Relaxed structures from a DFT study of B on Al's site next to Be on Al's site in AlN (P63mc)

They can include metastable forms, forms that only their symmetry keeps from distorting, and reference structures, such as a clean host or a free molecule. Many lattices were held, and may come from another functional. Learned potentials proposed many of the starting structures, and made any amorphous part.

A supercell with the defect (34 Al, 1 B, 1 Be and 36 N atoms, charge -1), relaxed in HSE06:
72
Lattice="-7.7678 -2.6908 -4.9789 7.7678 2.6908 -4.9789 4.6607 -8.0725 4.9789" pbc="T T T"
N -1.556 -0.899 -8.095
N 1.533 -0.908 -8.044
Al -0.042 -1.77 -7.429
Al -3.079 -1.749 -7.378
N -1.567 -4.494 -5.563
N 1.528 -4.459 -5.558
N 4.648 -4.485 -5.56
N 3.072 -1.783 -5.557
N 4.679 0.907 -5.634
N -2.926 -1.667 -5.469
N -0.172 -1.7 -5.499
Al 1.562 -6.281 -4.982
Al 4.704 -6.293 -4.986
Al -0.049 -3.551 -4.972
Al 3.098 -3.58 -4.97
Al -3.081 -3.508 -4.972
B -1.594 -0.906 -4.95
Al 1.495 -0.873 -4.975
Al 4.651 -0.872 -4.982
Al 6.218 1.792 -4.998
N -1.548 -0.894 -3.285
N -4.661 -6.278 -3.072
N -1.548 -6.289 -3.069
N 1.568 -6.295 -3.062
N 4.643 -6.292 -3.067
N 7.762 -6.267 -3.13
N -3.109 -3.594 -3.075
N -0.004 -3.595 -3.072
N 3.103 -3.581 -3.066
N 6.203 -3.586 -3.067
N 1.555 -0.884 -3.077
N 4.658 -0.862 -3.061
N 7.763 -0.88 -3.066
Al -3.114 -1.765 -2.597
Al -3.106 -7.184 -2.484
Al 3.111 -7.224 -2.451
Al 6.239 -7.163 -2.525
Al -4.67 -4.478 -2.487
Al -1.561 -4.492 -2.479
Al 1.552 -4.498 -2.48
Al 4.655 -4.498 -2.485
Al 7.766 -4.507 -2.514
Al -0.016 -1.779 -2.547
Al 3.107 -1.777 -2.484
Al 6.204 -1.79 -2.486
Al 9.315 -1.794 -2.488
Al 0.005 -7.205 -2.445
N -1.474 -9.837 -0.556
N -0.007 -7.232 -0.562
N 6.226 -7.171 -0.608
N -1.561 -4.492 -0.574
N 1.566 -4.526 -0.576
N 4.646 -4.525 -0.58
N 7.772 -4.483 -0.596
N 10.89 -4.491 -0.628
N 0.006 -1.789 -0.628
N 3.13 -1.771 -0.58
N 3.113 -7.385 -0.518
Al 1.548 -6.378 0.008
Al -1.536 -6.312 0.005
Al 4.654 -6.344 0.007
Al 7.787 -6.283 -0.013
Al 0.006 -3.589 -0.003
Al 3.111 -3.587 0.004
Al 6.211 -3.603 0.004
Al 1.568 -0.862 -0.003
Be 0.027 -8.918 0.06
N 1.556 -6.277 1.906
N 4.682 -6.286 1.906
N 7.796 -6.287 1.892
Al 3.116 -7.197 2.433
Al 6.254 -7.162 2.538

A supercell with the defect (34 Al, 1 B, 1 Be and 36 N atoms, charge -1), relaxed in PBEsol:
72
Lattice="-7.7678 -2.6908 -4.9789 7.7678 2.6908 -4.9789 4.6607 -8.0725 4.9789" pbc="T T T"
N -1.559 -0.9 -8.094
N 1.531 -0.909 -8.043
Al -0.043 -1.77 -7.426
Al -3.082 -1.749 -7.374
N -1.57 -4.493 -5.563
N 1.526 -4.457 -5.557
N 4.648 -4.485 -5.559
N 3.069 -1.782 -5.556
N 4.68 0.907 -5.638
N -2.933 -1.659 -5.463
N -0.182 -1.695 -5.495
Al 1.563 -6.28 -4.982
Al 4.708 -6.294 -4.986
Al 3.098 -3.58 -4.97
Al -3.084 -3.506 -4.974
Al -0.051 -3.549 -4.972
Al 1.492 -0.874 -4.976
Al 4.649 -0.872 -4.982
Al 6.218 1.792 -4.997
B -1.592 -0.904 -4.949
N -1.548 -0.894 -3.289
N -4.66 -6.278 -3.071
N -1.546 -6.29 -3.07
N 1.568 -6.295 -3.063
N 4.642 -6.292 -3.068
N 7.763 -6.268 -3.137
N -3.11 -3.595 -3.074
N -0.005 -3.595 -3.071
N 3.103 -3.581 -3.065
N 6.204 -3.585 -3.067
N 1.554 -0.883 -3.077
N 4.657 -0.86 -3.061
N 7.763 -0.879 -3.065
Al -3.112 -1.764 -2.598
Al -3.106 -7.185 -2.484
Al 6.24 -7.162 -2.528
Al -4.671 -4.478 -2.487
Al -1.561 -4.492 -2.479
Al 1.551 -4.497 -2.48
Al 4.655 -4.498 -2.485
Al 7.767 -4.508 -2.516
Al -0.018 -1.778 -2.547
Al 3.106 -1.777 -2.484
Al 6.203 -1.789 -2.486
Al 9.315 -1.794 -2.488
Al 0.005 -7.205 -2.445
Al 3.111 -7.224 -2.449
N -1.462 -9.833 -0.553
N -0.006 -7.239 -0.561
N 6.227 -7.171 -0.61
N -1.562 -4.493 -0.572
N 1.566 -4.529 -0.574
N 4.645 -4.527 -0.579
N 7.773 -4.482 -0.597
N 10.893 -4.491 -0.628
N 0.007 -1.788 -0.628
N 3.13 -1.771 -0.58
N 3.114 -7.391 -0.516
Al 1.55 -6.379 0.006
Al -1.534 -6.313 0.004
Al 4.653 -6.345 0.006
Al 7.788 -6.284 -0.015
Al 0.006 -3.589 -0.003
Al 3.111 -3.587 0.004
Al 6.211 -3.603 0.002
Al 1.568 -0.863 -0.003
Be 0.036 -8.925 0.055
N 1.557 -6.276 1.907
N 4.684 -6.287 1.906
N 7.797 -6.288 1.889
Al 3.117 -7.198 2.433
Al 6.255 -7.162 2.538

A supercell with the defect (34 Al, 1 B, 1 Be and 36 N atoms, charge -1), relaxed in RPBE:
72
Lattice="-7.7678 -2.6908 -4.9789 7.7678 2.6908 -4.9789 4.6607 -8.0725 4.9789" pbc="T T T"
N -1.559 -0.9 -8.095
N 1.531 -0.91 -8.043
Al -0.043 -1.77 -7.427
Al -3.083 -1.749 -7.375
N -1.57 -4.493 -5.563
N 1.526 -4.457 -5.557
N 4.648 -4.485 -5.559
N 3.07 -1.782 -5.556
N 4.68 0.907 -5.638
N -2.94 -1.659 -5.463
N -0.18 -1.697 -5.496
Al 1.564 -6.28 -4.983
Al 4.709 -6.294 -4.986
Al 3.098 -3.58 -4.97
Al -3.085 -3.506 -4.974
Al -0.05 -3.55 -4.973
Al 1.492 -0.874 -4.976
Al 4.65 -0.872 -4.982
Al 6.218 1.792 -4.998
B -1.595 -0.904 -4.948
N -1.548 -0.894 -3.284
N -4.66 -6.278 -3.071
N -1.546 -6.29 -3.07
N 1.568 -6.295 -3.063
N 4.642 -6.292 -3.068
N 7.763 -6.268 -3.138
N -3.11 -3.595 -3.074
N -0.004 -3.595 -3.071
N 3.103 -3.581 -3.065
N 6.204 -3.585 -3.067
N 1.554 -0.883 -3.077
N 4.657 -0.86 -3.061
N 7.763 -0.879 -3.065
Al -3.113 -1.764 -2.597
Al -3.105 -7.184 -2.484
Al 6.24 -7.162 -2.528
Al -4.671 -4.478 -2.487
Al -1.561 -4.492 -2.479
Al 1.552 -4.497 -2.48
Al 4.655 -4.498 -2.485
Al 7.767 -4.508 -2.516
Al -0.018 -1.778 -2.546
Al 3.106 -1.777 -2.484
Al 6.203 -1.789 -2.487
Al 9.315 -1.794 -2.488
Al 0.006 -7.205 -2.445
Al 3.111 -7.223 -2.45
N -1.459 -9.832 -0.552
N -0.006 -7.24 -0.561
N 6.227 -7.171 -0.61
N -1.561 -4.493 -0.572
N 1.566 -4.528 -0.574
N 4.645 -4.526 -0.579
N 7.773 -4.482 -0.597
N 10.894 -4.49 -0.628
N 0.007 -1.788 -0.627
N 3.129 -1.772 -0.579
N 3.113 -7.387 -0.517
Al 1.549 -6.378 0.005
Al -1.533 -6.314 0.004
Al 4.653 -6.344 0.006
Al 7.788 -6.284 -0.016
Al 0.006 -3.589 -0.003
Al 3.111 -3.587 0.003
Al 6.211 -3.603 0.002
Al 1.568 -0.862 -0.003
Be 0.037 -8.926 0.054
N 1.557 -6.276 1.907
N 4.684 -6.287 1.907
N 7.796 -6.288 1.888
Al 3.117 -7.198 2.434
Al 6.255 -7.162 2.539

A supercell with the defect (34 Al, 1 B, 1 Be and 36 N atoms, charge -1), relaxed in r2SCAN:
72
Lattice="-7.7678 -2.6908 -4.9789 7.7678 2.6908 -4.9789 4.6607 -8.0725 4.9789" pbc="T T T"
N -1.555 -0.899 -8.094
N 1.534 -0.907 -8.045
Al -3.079 -1.751 -7.381
Al -0.039 -1.77 -7.43
N -1.566 -4.494 -5.564
N 1.529 -4.46 -5.559
N 4.648 -4.485 -5.56
N 3.074 -1.783 -5.558
N 4.678 0.906 -5.632
N -2.927 -1.672 -5.473
N -0.162 -1.705 -5.502
Al 1.561 -6.281 -4.982
Al 4.702 -6.293 -4.985
Al -0.046 -3.553 -4.972
Al 3.098 -3.58 -4.97
Al -3.081 -3.512 -4.972
Al 1.497 -0.875 -4.974
Al 4.651 -0.874 -4.981
Al 6.218 1.791 -4.998
B -1.599 -0.907 -4.948
N -1.549 -0.894 -3.277
N -4.661 -6.278 -3.072
N -1.548 -6.289 -3.07
N 1.567 -6.295 -3.064
N 4.643 -6.291 -3.068
N 7.762 -6.268 -3.127
N -3.109 -3.594 -3.075
N -0.004 -3.596 -3.073
N 3.103 -3.581 -3.067
N 6.203 -3.586 -3.068
N 1.555 -0.884 -3.078
N 4.659 -0.864 -3.062
N 7.763 -0.881 -3.067
Al -3.115 -1.766 -2.592
Al -3.106 -7.184 -2.483
Al 3.111 -7.223 -2.452
Al 6.238 -7.163 -2.524
Al -4.67 -4.478 -2.487
Al -1.561 -4.492 -2.48
Al 1.552 -4.498 -2.481
Al 4.655 -4.497 -2.485
Al 7.766 -4.506 -2.512
Al -0.015 -1.78 -2.546
Al 3.108 -1.777 -2.484
Al 6.205 -1.79 -2.485
Al 9.315 -1.793 -2.488
Al 0.005 -7.204 -2.445
N -1.48 -9.838 -0.558
N -0.007 -7.227 -0.563
N 6.226 -7.172 -0.607
N -1.561 -4.492 -0.575
N 1.566 -4.524 -0.577
N 4.646 -4.524 -0.58
N 7.772 -4.483 -0.595
N 10.889 -4.491 -0.627
N 0.006 -1.789 -0.627
N 3.13 -1.771 -0.581
N 3.112 -7.376 -0.521
Al 1.547 -6.373 0.008
Al -1.537 -6.31 0.005
Al 4.654 -6.342 0.007
Al 7.787 -6.284 -0.012
Al 0.005 -3.589 -0.003
Al 3.112 -3.586 0.004
Al 6.211 -3.603 0.004
Al 1.568 -0.863 -0.003
Be 0.024 -8.917 0.06
N 1.556 -6.277 1.906
N 4.681 -6.286 1.905
N 7.796 -6.287 1.893
Al 3.116 -7.195 2.435
Al 6.252 -7.163 2.537
